Relaxed structures: amorphous SiO2/HfO2 with an oxide layer of 75% U and 25% Ac

Each slab has the added oxide between SiO2 below and HfO2 above. Learned potentials melted, quenched and relaxed it. DFT then relaxed only its middle, for up to 12 steps.

A slab (Ac2Hf24O117Si24U6), relaxed in r2SCAN:
173
Lattice="10.5 0 0 0 10.5 0 0 0 30" pbc="T T F"
O 4.412 6.795 5.068
O 7.144 5.593 5.17
O 6.762 8.245 5.208
O 9.366 8.758 5.216
O 7.743 0.365 5.402
O 1.712 7.989 5.399
O 1.966 5.513 5.604
Si 6.051 6.814 5.583
O 9.973 4.476 5.651
Si 2.872 6.86 5.789
Si 7.913 9.271 5.797
O 7.751 3.126 5.947
Si 8.308 4.665 5.973
Si 0.274 8.526 6.036
O 5.55 1.588 6.078
Si 7.18 1.645 6.277
Si 0.908 4.649 6.51
O 0.64 10.018 6.527
O 3.124 0.401 6.629
O 1.903 3.441 7.033
Si 4.538 0.977 7.196
O 5.881 6.712 7.195
O 10.245 7.582 7.236
O 8.402 5.485 7.37
O 3.268 7.054 7.367
O 7.734 9.245 7.446
Si 1.796 0.036 7.499
O 4.245 4.676 7.571
O 7.498 1.3 7.855
O 0.429 5.288 7.943
Si 3.195 3.532 8.045
Si 4.544 6.226 7.953
Si 9.655 6.299 8.021
O 5.365 10.351 8.046
O 4.045 2.17 8.154
O 1.057 1.199 8.393
Si 6.973 10.341 8.404
O 2.264 9.379 8.544
O 8.95 7.085 9.279
O 2.655 3.962 9.496
O 4.827 6.359 9.505
O 7.345 9.55 9.779
Si 0.694 1.175 10.003
Si 8.01 8.065 10.184
Si 2.266 9.418 10.179
O 10 0.158 10.499
O 2.052 0.482 10.612
O 0.204 2.568 10.604
O 2.566 6.445 10.612
O 0.95 8.562 10.622
Si 2.133 4.912 10.674
O 0.527 5.05 10.732
O 6.851 7.191 10.812
Si 5.599 6.217 10.906
O 6.082 4.688 11.111
O 3.432 8.794 11.12
O 8.682 4.275 11.355
Si 10.271 9.328 11.403
Si 10.223 3.867 11.458
O 8.931 8.437 11.475
Si 3.13 7.322 11.848
O 2.744 4.265 12.043
Si 7.234 4.073 12.071
O 4.648 6.758 12.111
O 7.154 2.48 12.274
O 0.282 3.783 13.005
O 0.123 9.411 12.98
O 1.647 1.441 13.198
O 2.241 7.306 13.18
O 6.927 0.263 13.435
O 7.121 4.803 13.509
O 9.339 1.42 13.552
Si 7.704 1.642 13.568
O 6.876 8.073 13.564
O 9.364 6.157 13.693
U 2.132 3.489 13.868
U 5.425 9.32 13.892
O 4.221 0.182 14.092
O 3.863 3.039 14.223
U 9.002 7.865 14.241
U 0.456 0.489 14.483
O 7.418 2.501 14.919
O 4.188 7.802 14.994
O 8.956 9.528 15.001
Hf 2.245 7.47 15.267
O 1.709 9.611 15.292
O 1.332 2.407 15.434
U 8.064 4.652 15.4
O 7.729 6.73 15.632
O 9.783 3.862 15.681
O 2.399 5.49 15.808
O 5.988 9.614 15.787
O 10.477 7.431 15.876
Ac 5.179 1.775 16.293
O 0.041 0.598 16.525
O 6.537 4.255 16.656
O 3.833 3.571 16.959
Ac 5.513 7.569 17.099
O 3.497 0.43 17.18
O 2.585 8.065 17.207
Hf 0.135 2.578 17.252
Si 2.743 4.667 17.254
Hf 1.862 10.124 17.543
O 8.604 5.41 17.605
Hf 9.509 7.315 17.746
O 1.355 3.997 17.767
O 7.754 8.235 17.974
O 8.801 2.779 18.067
O 3.264 5.737 18.423
O 0.278 8.801 18.487
O 1.235 1.478 18.609
O 6.081 2.392 18.73
O 0.459 6.187 18.734
U 7.371 4.085 18.754
O 5.96 5.631 18.971
O 5.435 9.098 18.997
Hf 2.111 7.366 19.109
O 2.516 9.354 19.45
Hf 7.337 8.743 19.904
O 9.002 7.434 20.076
O 8.703 10.133 20.2
O 3.596 3.586 20.327
O 8.604 4.535 20.25
Hf 1.895 2.217 20.354
Hf 4.592 5.433 20.442
O 3.529 0.947 20.458
Hf 5.16 2.113 20.522
Hf 10.184 5.685 20.541
O 3.653 7.267 20.469
Hf 10.413 9.343 20.48
Hf 4.287 9.378 20.557
O 0.911 3.992 20.913
O 5.986 0.277 20.977
O 0.925 0.516 21.034
O 6.079 3.955 20.956
O 0.945 7.443 20.962
O 6.188 7.578 21.057
O 4.883 2.204 22.64
O 10.137 2.203 22.616
O 4.883 5.703 22.638
O 10.136 5.701 22.615
O 4.882 9.203 22.639
O 10.136 9.202 22.616
O 2.165 2.196 22.825
O 7.41 2.205 22.823
O 2.164 5.698 22.822
O 7.409 5.702 22.824
O 2.165 9.198 22.825
O 7.408 9.204 22.826
Hf 1.051 0.447 23.103
Hf 6.295 0.454 23.12
Hf 1.051 3.947 23.101
Hf 6.295 3.953 23.121
Hf 1.05 7.448 23.101
Hf 6.295 7.452 23.121
Hf 3.631 2.196 24.223
Hf 8.887 2.202 24.203
Hf 3.63 5.697 24.22
Hf 8.887 5.701 24.203
Hf 3.631 9.197 24.222
Hf 8.886 9.201 24.203
O 2.482 0.447 24.643
O 4.926 0.451 24.595
O 7.739 0.455 24.638
O 10.178 0.452 24.571
O 2.483 3.947 24.638
O 10.181 3.949 24.571
O 4.926 3.951 24.597
O 7.741 3.954 24.639
O 2.482 7.446 24.639
O 4.926 7.448 24.596
O 7.741 7.452 24.637
O 10.18 7.452 24.57

A slab (Ac2Hf24O117Si24U6), relaxed in r2SCAN:
173
Lattice="10.5 0 0 0 10.5 0 0 0 30" pbc="T T F"
O 4.008 6.889 5.132
O 0.987 2.714 5.27
O 1.86 5.415 5.258
O 1.375 8.033 5.316
O 0.278 0.039 5.462
O 5.607 4.732 5.502
O 6.736 7.254 5.516
Si 2.464 6.873 5.728
O 9.162 8.438 5.67
Si 5.41 6.345 5.826
O 5.872 1.86 5.853
Si 0.933 4.253 5.891
O 9.908 4.815 5.997
Si 0.179 8.973 5.969
Si 1.073 1.298 6.121
O 6.916 9.828 6.115
O 2.594 0.757 6.343
Si 6.163 3.413 6.319
O 7.766 3.491 6.338
Si 7.649 8.38 6.307
Si 6.219 0.589 6.85
Si 8.824 4.387 7.137
O 2.664 7.051 7.348
O 1.383 4.031 7.421
O 5.21 6.527 7.424
O 4.829 0.07 7.546
O 0.377 8.959 7.567
O 0.527 1.597 7.651
Si 3.307 0.58 7.798
O 5.564 3.476 7.82
O 8.032 5.595 7.817
O 7.77 8.082 7.918
O 7.292 1.156 7.962
Si 3.836 6.4 8.275
O 3.392 2.081 8.42
Si 0.557 3.048 8.4
O 9.531 3.603 8.378
O 3.46 4.846 8.398
Si 4.21 3.451 8.684
O 2.446 10.055 8.76
Si 7.853 6.808 8.863
Si 0.995 9.402 8.978
Si 7.406 0.913 9.61
O 6.518 6.751 9.711
O 4.017 6.892 9.819
O 0.054 10.469 9.847
O 1.016 2.879 9.924
O 9.051 7.073 9.922
O 7.922 9.886 10.036
O 8.612 1.916 10.125
O 1.05 8.278 10.102
O 4.509 3.29 10.28
O 6.123 1.298 10.491
Si 5.376 7.099 10.796
O 3.611 0.726 11.015
Si 4.693 1.866 11.106
U 9.321 8.782 11.125
U 10.322 1.684 11.166
O 5.058 8.477 11.485
O 0.806 5.257 11.712
Ac 2.816 9.113 11.843
O 5.967 6.067 11.996
O 9.242 0.343 12.343
O 1.143 1.033 12.419
O 7.843 7.913 12.35
O 8.661 5.452 12.547
O 0.028 8.47 12.469
O 9.849 3.161 12.645
O 4.733 2.324 12.703
Si 10.094 4.748 12.692
Si 7.359 6.437 12.739
Si 1.922 5.525 12.918
O 2.62 6.91 12.958
O 2.888 4.221 13.195
Si 4.163 3.367 13.776
O 0.592 5.106 14.037
O 5.463 4.255 14.168
U 10.293 0.544 14.395
O 7.128 6.349 14.381
O 8.94 9.363 14.535
O 1.435 9.763 14.595
O 0.924 2.03 14.886
Si 6.419 5.079 15.141
O 8.769 1.785 15.22
O 3.466 2.777 15.178
Hf 1.482 3.886 15.65
O 7.581 4.173 15.845
O 2.683 5.476 15.798
U 8.505 8.304 16.118
O 3.406 8.493 16.091
O 6.754 9.499 16.094
O 10.465 7.73 16.215
O 5.739 1.842 16.299
Si 8.692 3.017 16.292
O 5.547 5.667 16.348
O 10.351 10.287 16.44
O 10.108 3.787 16.469
U 1.56 9.14 16.637
Hf 3.783 6.633 16.849
Hf 3.747 1.94 17.074
O 7.919 6.975 17.236
O 2.214 0.635 17.417
U 6.581 0.504 17.484
O 2.235 3.423 17.505
O 4.695 0.095 17.609
O 7.979 2.393 17.642
O 2.09 7.303 17.753
O 8.294 9.695 18.062
Ac 6.553 4.551 18.488
O 4.891 2.555 18.685
O 4.636 6.114 18.701
O 0.879 9.3 18.867
O 10.475 2.318 19.049
O 10.456 5.776 19.065
Hf 1.133 4.043 19.253
O 6.108 9.488 19.419
Hf 1.32 0.755 19.489
Hf 1.312 7.376 19.627
Hf 7.942 9.274 19.995
O 3.159 0.312 20.13
O 2.349 2.641 20.096
O 2.317 5.509 20.051
O 8.026 7.257 20.158
O 8.15 4.096 20.267
O 8.084 0.751 20.376
O 3.041 7.952 20.445
Hf 4.211 2.276 20.637
Hf 9.232 2.312 20.677
Hf 9.252 5.827 20.71
Hf 4.131 6.091 20.655
Hf 4.493 9.408 20.705
O 5.059 4.188 20.952
O 0.238 0.803 21.137
O 0.113 4.069 21.125
O 5.364 0.721 21.238
O 0.09 7.44 21.169
O 5.409 7.6 21.218
O 4.134 2.381 22.803
O 9.384 2.384 22.792
O 4.134 5.88 22.803
O 9.388 5.886 22.789
O 4.13 9.388 22.804
O 9.384 9.395 22.789
O 1.416 2.385 22.995
O 6.662 2.382 22.997
O 1.416 5.883 22.991
O 6.662 5.885 22.99
O 1.413 9.387 22.996
O 6.66 9.385 22.991
Hf 0.299 0.637 23.277
Hf 5.545 0.634 23.287
Hf 0.301 4.133 23.274
Hf 5.549 4.133 23.284
Hf 0.303 7.634 23.273
Hf 5.547 7.634 23.284
Hf 2.885 2.382 24.389
Hf 8.139 2.383 24.38
Hf 2.885 5.88 24.387
Hf 8.138 5.885 24.374
Hf 2.884 9.384 24.39
Hf 8.137 9.385 24.376
O 9.432 4.136 24.745
O 9.435 7.637 24.742
O 1.738 0.635 24.811
O 4.181 0.633 24.765
O 6.992 0.632 24.809
O 9.433 0.637 24.752
O 1.738 4.134 24.811
O 4.182 4.13 24.76
O 6.993 4.138 24.805
O 1.74 7.631 24.805
O 4.183 7.633 24.76
O 6.994 7.636 24.803

A slab (Ac2Hf24O117Si24U6), relaxed in r2SCAN:
173
Lattice="10.5 0 0 0 10.5 0 0 0 30" pbc="T T F"
O 7.545 0.778 5.005
O 10.329 0.141 5.122
O 1.851 8.677 5.233
O 4.796 1.503 5.349
O 2.276 0.732 5.499
O 6.737 3.185 5.517
O 2.401 5.958 5.451
Si 8.825 0.057 5.734
O 4.416 7.71 5.734
O 8.548 8.969 5.729
Si 6.364 1.635 5.762
Si 1.202 10.078 5.827
O 6.147 5.694 5.929
Si 2.773 7.508 5.887
O 2.776 3.269 6.009
Si 3.366 1.736 6.116
Si 2.027 4.667 6.419
O 0.393 4.509 6.465
Si 6.69 4.343 6.63
O 9.346 6.672 6.67
Si 5.548 6.995 6.691
Si 8.456 7.984 6.995
O 8.212 4.478 7.173
O 6.854 7.806 7.203
O 8.913 0.657 7.266
O 6.475 1.238 7.345
Si 9.656 5.201 7.281
O 0.888 9.844 7.417
O 2.497 7.604 7.486
O 3.584 1.217 7.632
O 5.593 3.934 7.772
O 2.55 5.073 7.907
O 4.798 6.534 8.051
Si 7.773 1.135 8.328
O 9.142 8.653 8.299
O 1.253 2.065 8.447
Si 3.217 6.475 8.397
Si 0.05 9.358 8.719
O 10.115 5.268 8.828
Si 2.783 1.771 8.933
O 8.837 2.307 8.913
Si 10.379 1.897 9.348
Si 5.092 3.677 9.269
O 3.608 3.083 9.392
O 10.325 0.269 9.596
O 7.297 0.417 9.721
O 6.224 2.689 9.81
O 0.625 8.296 9.845
O 3.065 6.733 9.94
O 2.822 0.749 10.173
O 5.122 4.961 10.23
O 0.196 3.112 10.43
Si 10.13 4.657 10.356
Si 6.566 1.453 10.762
O 4.074 9.091 10.817
O 8.699 4.509 11.128
O 0.479 5.826 11.082
Si 3.537 7.637 11.183
Si 3.779 0.112 11.329
Si 0.631 7.442 11.268
O 5.228 0.847 11.359
Si 5.088 5.232 11.814
O 7.499 2.159 11.921
O 4.735 6.852 11.972
O 2.117 7.702 11.967
Si 7.82 3.783 12.273
O 6.516 4.754 12.424
O 10.203 7.947 12.476
O 3.111 0.155 12.779
O 3.961 4.616 12.755
O 0.048 10.364 13.463
O 8.364 3.639 13.783
O 5.589 10.34 13.95
O 2.84 8.25 14.348
U 0.714 8.81 14.261
O 1.927 5.406 14.354
U 3.672 6.027 14.439
Ac 8.452 1.017 14.571
O 5.259 6.877 14.811
U 3.947 10.258 14.794
O 7.973 6.447 14.942
O 0.415 7.201 15.416
O 5.133 4.417 15.499
U 7.377 4.853 15.526
O 1.948 10.323 15.551
O 4.223 1.567 15.776
O 9.943 9.572 15.898
O 7.234 0.124 16.258
O 10.014 1.767 16.252
O 7.413 3.157 16.278
O 4.809 9.082 16.265
Hf 1.058 5.379 16.407
O 2.276 3.837 16.501
O 9.546 4.731 16.518
O 3.202 6.412 16.538
Hf 4.081 3.213 16.822
Hf 0.671 0.267 17.213
Hf 4.789 7.433 17.207
O 6.56 6.268 17.339
Ac 9.178 7.699 17.434
Si 7.019 0.238 17.824
Hf 9.409 2.939 17.768
O 0.768 6.361 18.047
O 2.566 0.087 18.146
O 5.46 0.493 18.297
O 7.904 1.538 18.351
O 5.149 4.068 18.386
O 0.261 9.276 18.494
O 7.585 9.345 18.501
O 0.215 1.563 18.711
O 3.341 2.541 18.698
O 4.228 8.37 18.827
O 0.359 3.957 18.851
O 7.963 3.934 19.107
Hf 6.501 5.35 19.27
U 3.758 0.604 19.558
O 7.248 7.026 19.85
Hf 0.578 5.674 20.017
O 4.538 5.891 20.009
O 9.841 7.247 20.032
Hf 4.08 3.757 20.23
Hf 0.622 8.745 20.422
O 7.175 0.447 20.469
O 5.1 1.922 20.512
U 7.392 2.295 20.504
Hf 0.638 2.696 20.492
O 1.98 7.078 20.538
Hf 7.575 8.816 20.532
O 2.354 1.555 20.736
Hf 3.924 7.725 20.652
O 9.28 1.932 20.841
O 2.19 4.303 20.876
O 2.581 9.48 20.91
O 6.069 4.186 20.993
O 5.651 9.124 21.032
O 9.84 4.467 21.088
O 9.422 9.614 21.086
O 0.645 3.075 22.687
O 4.146 3.074 22.684
O 7.648 3.076 22.682
O 0.638 8.326 22.679
O 4.147 8.324 22.679
O 7.657 8.326 22.679
O 4.146 0.35 22.875
O 0.645 0.353 22.874
O 7.648 0.353 22.871
O 0.643 5.6 22.875
O 4.144 5.599 22.876
O 7.645 5.602 22.871
Hf 2.392 4.485 23.169
Hf 5.896 4.486 23.166
Hf 9.393 4.484 23.167
Hf 2.393 9.739 23.163
Hf 5.899 9.737 23.161
Hf 9.396 9.734 23.165
Hf 0.645 1.819 24.269
Hf 4.146 1.821 24.266
Hf 7.648 1.82 24.265
Hf 0.642 7.073 24.264
Hf 4.146 7.072 24.263
Hf 7.647 7.072 24.262
O 2.396 3.115 24.642
O 5.897 3.114 24.637
O 9.392 3.112 24.641
O 2.392 8.365 24.631
O 5.898 8.364 24.631
O 9.396 8.363 24.642
O 2.395 0.673 24.69
O 5.897 0.672 24.689
O 9.396 0.669 24.692
O 2.394 5.925 24.691
O 5.896 5.924 24.69
O 9.393 5.92 24.691

A slab (Ac2Hf24O117Si24U6), relaxed in r2SCAN:
173
Lattice="10.5 0 0 0 10.5 0 0 0 30" pbc="T T F"
O 3.939 5.173 5.093
O 6.318 6.711 5.07
O 8.316 8.392 5.248
O 1.421 1.264 5.324
O 9.181 1.003 5.39
O 1.202 4.577 5.388
O 3.978 0.631 5.525
O 0.269 9.429 5.525
O 8.992 4.563 5.587
O 10.44 6.802 5.596
O 5.67 9.144 5.557
O 6.534 1.057 5.749
Si 5.37 5.598 5.762
Si 6.825 8.054 5.831
Si 0.126 0.5 5.907
O 6.305 4.277 5.918
Si 2.709 4.539 5.981
Si 9.786 8.22 5.955
Si 10.389 5.257 6.069
Si 5.329 0.082 6.199
Si 2.78 1.459 6.193
O 3.137 3.019 6.278
Si 7.97 1.132 6.471
Si 7.769 4.099 6.576
O 8.038 2.604 7.107
O 4.993 6.322 7.162
O 2.613 5.385 7.365
O 0.086 0.824 7.52
O 7.034 8.044 7.46
O 9.595 8.329 7.57
O 8.042 10.459 7.583
O 2.591 0.856 7.694
O 10.423 5.112 7.703
O 5.168 0.045 7.822
O 7.86 4.992 7.926
Si 8.206 8.943 8.149
Si 3.793 6.082 8.205
Si 1.27 0.757 8.621
Si 9.235 4.966 8.796
O 3.023 7.378 8.884
Si 5.247 0.88 9.248
O 4.528 2.358 9.175
O 4.314 5.078 9.349
O 1.506 9.683 9.361
O 9.095 6.375 9.559
O 1.159 1.771 9.792
O 9.751 3.85 9.796
O 8.13 9.049 9.752
O 6.732 1.208 9.913
Si 2.084 8.248 9.93
Si 4.814 3.733 10.032
O 6.423 3.765 10.308
O 4.5 10.49 10.391
O 0.802 7.374 10.57
Si 9.829 6.758 10.917
Si 7.021 2.404 11.01
O 5.94 8.259 10.957
O 3.134 8.529 11.178
Si 7.526 8.688 11.22
Si 9.771 3.715 11.418
Si 4.633 9.176 11.386
O 8.513 2.662 11.511
O 4.1 3.624 11.501
O 8.657 7.562 11.754
O 9.777 5.377 11.864
Ac 1.598 1.107 11.96
O 0.472 3.126 12.245
O 6.127 2.186 12.357
O 0.177 9.366 12.378
O 7.465 9.751 12.413
Si 4.766 2.929 12.828
O 4.827 9.581 12.943
O 3.721 1.786 13.283
O 8.84 3.808 13.809
O 10.014 0.91 13.896
O 5.025 3.966 14.039
O 7.229 5.995 13.993
O 1.916 10.137 14.136
U 8.973 6.226 14.179
O 0.195 6.947 14.185
U 0.004 9.358 14.225
O 8.62 8.369 14.35
U 6.443 9.705 14.43
O 7.419 0.738 14.656
O 1.628 2.187 14.793
U 9.617 2.636 15.023
O 5.393 8.132 15.239
U 3.098 1.152 15.306
O 3.631 5.922 15.268
Si 4.591 4.663 15.452
O 4.851 0.511 15.552
O 9.951 4.725 15.823
O 3.856 3.417 16.296
O 5.929 5.223 16.285
Hf 3.236 7.607 16.332
O 10.457 9.391 16.294
O 7.313 9.195 16.429
O 10.117 1.789 16.521
O 2.678 9.574 16.531
O 7.718 2.944 16.561
O 8.563 6.769 16.7
O 1.549 6.856 16.922
Hf 6.351 7.389 17.021
O 2.179 1.492 17.242
Hf 10.45 5.839 17.436
O 4.547 7.481 17.727
Hf 8.898 8.822 17.671
U 7.286 4.226 17.816
Hf 1.33 10.269 17.928
Hf 2.901 3.231 18.143
O 1.19 4.381 18.341
O 9.763 10.435 18.523
O 6.683 5.782 18.71
O 7.283 8.265 18.73
O 4.173 4.583 18.789
O 10.133 7.574 18.783
O 9.27 4.801 18.899
O 3.985 1.702 19.131
O 6.667 2.898 19.161
O 1.955 8.994 19.304
O 1.295 1.003 19.698
O 7.745 0.669 20.304
Hf 9.711 0.891 20.317
Hf 0.399 4.543 20.32
Hf 5.937 1.413 20.441
O 2.253 3.384 20.46
O 1.979 6.116 20.458
Hf 0.854 7.897 20.468
Hf 3.709 4.979 20.61
Ac 7.393 7.019 20.734
Hf 2.94 1.409 20.766
O 4.579 0.012 21.017
O 10.021 2.862 21.022
O 9.976 6.342 21.116
O 4.997 6.357 21.14
O 10.182 9.646 21.125
O 4.705 2.936 21.203
O 0.983 1.177 22.738
O 6.233 1.177 22.74
O 0.983 4.686 22.736
O 6.234 4.682 22.74
O 0.985 8.184 22.737
O 6.234 8.183 22.74
O 3.706 1.187 22.934
O 8.955 1.188 22.933
O 3.706 4.686 22.934
O 8.955 4.686 22.932
O 3.706 8.185 22.933
O 8.957 8.185 22.933
Hf 4.82 2.937 23.226
Hf 10.069 2.938 23.223
Hf 4.821 6.437 23.223
Hf 10.072 6.436 23.221
Hf 4.822 9.936 23.223
Hf 10.072 9.936 23.221
Hf 2.235 1.183 24.322
Hf 7.486 1.184 24.324
Hf 2.235 4.685 24.322
Hf 7.486 4.685 24.324
Hf 2.235 8.184 24.322
Hf 7.487 8.184 24.323
O 0.943 2.937 24.692
O 6.193 2.935 24.698
O 8.634 2.937 24.75
O 0.942 6.437 24.694
O 3.383 6.435 24.748
O 6.193 6.439 24.696
O 8.635 6.434 24.748
O 0.942 9.936 24.694
O 3.383 9.935 24.747
O 6.193 9.937 24.696
O 8.634 9.935 24.746
O 3.383 2.935 24.75

A slab (Ac2Hf24O117Si24U6), relaxed in r2SCAN:
173
Lattice="10.5 0 0 0 10.5 0 0 0 31" pbc="T T F"
O 1.486 5.811 5.462
O 2.027 2.975 5.718
O 1.448 0.438 5.756
O 0.643 8.482 5.819
O 9.312 0.175 6.137
O 3.98 1.221 6.134
O 10.128 4.132 6.215
Si 1.259 4.335 6.176
O 6.756 0.891 6.299
Si 1.515 7.2 6.372
O 5.111 9.277 6.38
Si 0.287 9.986 6.378
Si 2.407 1.551 6.452
O 3.102 7.544 6.585
Si 5.26 0.381 6.704
Si 8.188 0.898 7.111
Si 4.492 8.036 7.263
O 8.543 2.497 7.438
O 7.865 5.227 7.392
Si 9.067 4.085 7.471
O 5.612 6.841 7.459
O 1.867 4.511 7.679
O 0.76 6.857 7.778
O 0.387 9.993 8.001
O 2.063 1.444 8.082
O 5.217 0.581 8.305
Si 6.961 6.324 8.257
O 8.077 10.421 8.456
Si 0.943 5.465 8.599
O 10.018 4.666 8.722
O 7.754 7.709 8.69
O 4.125 8.691 8.72
Si 0.948 0.635 9.003
Si 7.712 9.155 9.415
Si 4.861 9.972 9.413
O 10.356 1.677 9.604
O 6.898 5.525 9.686
O 6.238 9.389 10.021
O 1.287 5.676 10.164
O 1.506 10.261 10.22
O 8.577 3.517 10.452
O 4.133 0.223 10.618
O 8.687 9.155 10.719
Si 8.005 5.017 10.792
Si 9.508 2.28 10.872
O 9.223 6.11 10.873
O 0.769 7.914 11.194
O 4.576 4.82 11.291
Si 0.278 6.373 11.257
O 8.521 1.139 11.478
Si 1.245 9.386 11.542
O 2.492 1.726 12.048
Si 8.849 10.151 11.982
Si 3.498 0.456 12.068
O 0.048 2.647 12.056
O 7.246 4.846 12.203
O 2.602 9.62 12.406
O 10.487 10.076 12.385
O 6.337 7.461 12.735
O 0.404 5.898 12.775
Si 1.394 2.492 12.933
U 5.293 5.276 12.883
O 4.635 0.784 13.163
O 1.869 3.962 13.349
O 8.207 9.754 13.404
O 3.741 5.96 13.761
Si 0.821 4.994 14.018
O 0.993 8.022 14.068
O 4.399 3.309 14.248
O 1.204 1.794 14.408
Si 4.88 1.787 14.425
O 9.006 7.514 14.351
U 6.883 7.983 14.438
O 10.015 4.216 14.639
O 6.491 1.886 14.715
U 10.206 9.118 14.683
O 6.105 5.856 14.791
O 4.963 8.711 14.813
O 1.526 5.612 15.346
O 1.877 10.03 15.27
O 4.1 1.019 15.713
O 9.969 0.211 15.911
Ac 4.038 5.025 16.046
Hf 3.692 9.31 16.12
Si 6.901 2.355 16.226
Si 9.681 3.94 16.207
O 7.369 8.537 16.163
O 8.208 3.29 16.323
U 1.375 1.152 16.382
O 2.871 7.598 16.619
O 10.353 8.191 16.71
O 0.24 2.801 16.812
O 5.586 3.115 16.893
O 6.885 1.023 17.124
O 9.875 5.299 17.067
U 0.991 6.738 17.166
O 2.881 2.385 17.694
O 4.837 9.82 17.692
O 2.163 10.204 17.705
Hf 4.793 1.34 17.809
O 2.285 5.537 17.94
Ac 7.343 9.508 18.668
O 1.114 7.608 19.242
O 0.935 1.163 19.443
O 6.192 7.408 19.445
O 5.982 1.395 19.463
O 8.861 7.581 19.595
O 3.575 0.808 19.67
O 8.699 0.989 19.694
O 1.045 4.333 19.72
O 6.328 4.33 19.689
Hf 2.444 9.498 19.739
O 3.581 4.269 19.778
O 8.815 4.305 19.779
O 3.537 7.794 19.782
U 2.224 2.625 19.861
Hf 7.553 2.651 20.122
Hf 7.529 6.024 20.082
Hf 2.361 6.059 20.081
O 0.872 9.569 20.94
O 6.084 9.611 20.985
Hf 10.063 0.769 21.141
Hf 5.081 7.842 21.142
Hf 10.115 7.869 21.107
Hf 5.01 0.792 21.24
Hf 5.038 4.314 21.272
Hf 10.183 4.377 21.252
O 0.868 6.174 21.416
O 0.907 2.565 21.478
O 3.626 2.546 21.631
O 6.203 2.574 21.636
O 6.181 6.075 21.596
O 3.588 9.623 21.601
O 8.897 2.592 21.698
O 3.651 6.023 21.663
O 8.863 6.075 21.694
O 8.992 9.564 21.686
O 4.786 0.823 23.341
O 10.033 0.832 23.329
O 4.79 4.325 23.339
O 10.035 4.33 23.333
O 4.79 7.818 23.344
O 10.037 7.827 23.334
O 2.259 0.818 23.525
O 7.505 0.833 23.533
O 2.26 4.318 23.527
O 7.508 4.335 23.538
O 2.263 7.817 23.532
O 7.508 7.83 23.537
Hf 3.376 2.57 23.819
Hf 8.621 2.582 23.818
Hf 3.378 6.066 23.822
Hf 8.623 6.081 23.822
Hf 3.376 9.569 23.824
Hf 8.62 9.582 23.816
Hf 0.786 0.821 24.913
Hf 6.037 0.828 24.927
Hf 0.787 4.318 24.917
Hf 6.037 4.328 24.929
Hf 0.788 7.819 24.918
Hf 6.039 7.825 24.931
O 1.935 2.567 25.34
O 4.743 2.578 25.296
O 7.186 2.579 25.349
O 9.993 2.578 25.289
O 1.932 6.065 25.341
O 4.74 6.07 25.304
O 9.991 6.076 25.295
O 1.931 9.568 25.341
O 4.74 9.575 25.303
O 7.183 9.579 25.346
O 9.99 9.582 25.288
O 7.185 6.082 25.355
